Relaxed surfaces of Pd2SiGe (P21/m)

Miller indices refer to the conventional cell with roughly a = 5.7 Å, b = 3.4 Å, c = 6.2 Å, beta = 90.3°. A slab's termination, or an adsorbate's site, needn't be the most stable one. Unless it was free, the lattice is the bulk crystal's, which may come from another functional.

A (011) slab (8 Ge, 16 Pd and 8 Si atoms), relaxed in r2SCAN:
32
Lattice="5.6673 0 0 0.0113 7.147 0 0 0 25.4448" pbc="T T F"
Ge 3.8 0.624 7.125
Si 4.678 4.183 7.48
Pd 2.839 5.577 8.139
Pd 5.621 2.073 8.204
Pd 5.604 6.284 8.349
Pd 2.903 2.796 8.42
Ge 1.823 0.622 8.998
Si 1.047 4.196 9.027
Si 4.595 2.681 10.274
Ge 3.892 6.284 10.261
Pd 2.789 4.099 11.016
Pd 0.018 0.651 11.093
Pd 0.011 4.699 11.275
Pd 2.869 1.252 11.4
Si 1.047 2.66 12.168
Ge 1.785 6.244 12.196
Ge 3.905 4.611 13.249
Si 4.632 1.048 13.277
Pd 2.809 2.456 14.045
Pd 0.011 6.156 14.17
Pd 5.661 3.057 14.352
Pd 2.901 6.756 14.429
Si 1.083 1.027 15.171
Ge 1.797 4.571 15.184
Ge 3.856 3.086 16.447
Si 4.643 6.659 16.418
Pd 2.776 0.912 17.025
Pd 0.086 4.571 17.096
Pd 0.057 1.635 17.241
Pd 2.851 5.278 17.306
Si 1.012 6.672 17.965
Ge 1.879 3.084 18.32

A (001) slab (4 Ge, 8 Pd and 4 Si atoms), relaxed in r2SCAN:
16
Lattice="3.5056 0 0 0 5.6673 0 0 0 25.7732" pbc="T T F"
Ge 2.629 1.818 7.152
Pd 0.876 0.056 8.056
Pd 0.876 2.851 8.629
Si 2.629 4.596 9.243
Si 0.876 1.059 10.23
Pd 2.629 2.804 10.911
Pd 2.629 0.008 11.599
Ge 0.876 3.881 12.401
Ge 2.629 1.786 13.372
Pd 0.876 5.659 14.174
Pd 0.876 2.863 14.862
Si 2.629 4.608 15.543
Si 0.876 1.072 16.531
Pd 2.629 2.816 17.144
Pd 2.629 5.611 17.717
Ge 0.876 3.85 18.621

A (11-1) slab (8 Ge, 16 Pd and 8 Si atoms), relaxed in r2SCAN:
32
Lattice="6.6639 0 0 -1.8346 6.9076 0 0 0 24.6993" pbc="T T F"
Pd 2.561 4.488 7.581
Si 0.239 3.958 8.041
Ge 2.691 6.842 8.098
Ge 2.012 0.607 8.233
Pd 5.105 5.692 8.4
Pd 6.157 1.707 8.546
Si 4.337 3.344 8.703
Pd 1.937 2.8 9.6
Pd 0.933 5.47 9.879
Si 5.214 5.088 10.675
Pd 3.403 6.765 10.875
Ge 2.811 0.821 10.956
Ge 0.103 1.823 10.997
Pd 4.339 2.818 11.195
Si 2.545 4.481 11.401
Pd 0.14 4.055 12.222
Pd -0.843 6.72 12.477
Si 3.416 6.295 13.298
Pd 3.457 1.05 13.504
Ge 1.028 2.045 13.702
Ge 4.984 3.047 13.743
Pd 2.558 4.011 13.824
Si 0.747 5.688 14.024
Pd 5.028 5.306 14.82
Pd 5.859 1.068 15.099
Si 3.459 0.524 15.997
Pd 1.639 2.161 16.153
Pd 0.856 5.083 16.299
Ge 5.784 3.261 16.466
Ge 3.27 3.934 16.601
Si -0.942 6.817 16.659
Pd 3.4 6.288 17.119

A (111) slab (8 Ge, 16 Pd and 8 Si atoms), relaxed in r2SCAN:
32
Lattice="6.6639 0 0 1.8538 6.9024 0 0 0 24.787" pbc="T T F"
Pd 2.008 5.721 7.652
Ge 6.311 6.391 7.862
Si 2.104 3.508 8.338
Si 6.317 2.89 8.437
Pd 4.564 4.563 8.371
Ge 1.929 0.201 8.63
Pd 3.818 1.866 8.626
Pd 6.184 0.746 9.623
Pd 7.045 4.788 9.941
Ge 4.641 5.287 10.691
Pd 2.807 3.466 10.847
Si 4.383 1.629 11.019
Si 7.075 2.593 11.021
Pd 1.977 0.763 11.28
Ge 1.985 5.925 11.449
Pd 6.201 6.453 12.331
Pd 5.301 3.496 12.456
Ge 2.854 4.024 13.338
Pd 1.008 2.284 13.507
Si 2.574 0.454 13.766
Si 5.266 1.418 13.768
Pd 2.032 6.483 13.939
Ge 6.862 4.663 14.096
Pd 4.457 5.161 14.846
Pd 3.465 2.301 15.164
Pd 5.831 1.181 16.161
Ge 1.056 2.846 16.157
Si 3.332 0.157 16.35
Pd 6.939 5.387 16.416
Si 2.735 6.441 16.449
Ge 5.192 3.559 16.925
Pd 2.831 4.229 17.135

A (001) slab (16 Ge, 32 Pd and 16 Si atoms), relaxed in r2SCAN:
64
Lattice="7.0112 0 0 3.5056 11.3347 0 0 0 25.7732" pbc="T T F"
Ge 4.375 9.61 6.885
Ge 7.876 10.066 7.156
Ge 7.878 4.517 7.295
Ge 4.378 3.605 7.442
Pd 2.393 0.031 8.003
Pd 6.35 0.041 8.005
Pd 2.945 5.648 8.215
Pd 5.801 5.648 8.218
Si 4.373 7.554 8.275
Pd 9.29 8.535 8.534
Pd 2.347 2.879 8.648
Pd 6.467 8.534 8.554
Pd 6.404 2.883 8.658
Si 4.37 1.158 9.015
Si 7.883 6.626 9.241
Si 0.871 1.107 9.433
Si 6.134 10.282 10.164
Si 9.623 10.299 10.158
Si 2.595 4.58 10.308
Si 6.161 4.589 10.317
Pd 4.358 8.549 10.697
Pd 4.384 2.833 10.818
Pd 7.904 8.549 10.943
Pd 7.881 2.902 11.064
Pd 4.361 0.009 11.53
Pd 0.882 0.008 11.601
Pd 4.369 5.572 11.594
Pd 7.89 5.676 11.623
Ge 6.052 7.429 12.237
Ge 2.701 7.451 12.312
Ge 2.677 1.814 12.436
Ge 6.079 1.762 12.417
Ge 4.324 9.514 13.287
Ge 7.934 9.567 13.306
Ge 4.301 3.875 13.41
Ge 7.96 3.902 13.487
Pd 6.114 5.651 14.098
Pd 2.636 5.756 14.128
Pd 6.122 11.32 14.122
Pd 9.651 11.319 14.193
Pd 6.133 8.426 14.661
Pd 6.11 2.777 14.781
Pd 9.628 8.495 14.904
Pd 2.642 2.779 15.024
Si 4.405 6.75 15.417
Si 7.85 6.734 15.404
Si 0.869 1.043 15.56
Si 4.39 1.029 15.567
Si 6.133 10.218 16.291
Si 6.131 4.699 16.481
Si 9.644 10.17 16.708
Pd 4.654 8.449 17.076
Pd 7.611 8.442 17.066
Pd 4.725 2.791 17.19
Pd 7.547 2.791 17.17
Si 2.63 3.769 17.454
Pd 4.059 5.676 17.507
Pd 8.213 5.676 17.503
Pd 4.612 11.295 17.722
Pd 7.662 11.285 17.721
Ge 2.625 7.715 18.28
Ge 6.136 6.807 18.429
Ge 6.138 1.256 18.565
Ge 2.628 1.713 18.842
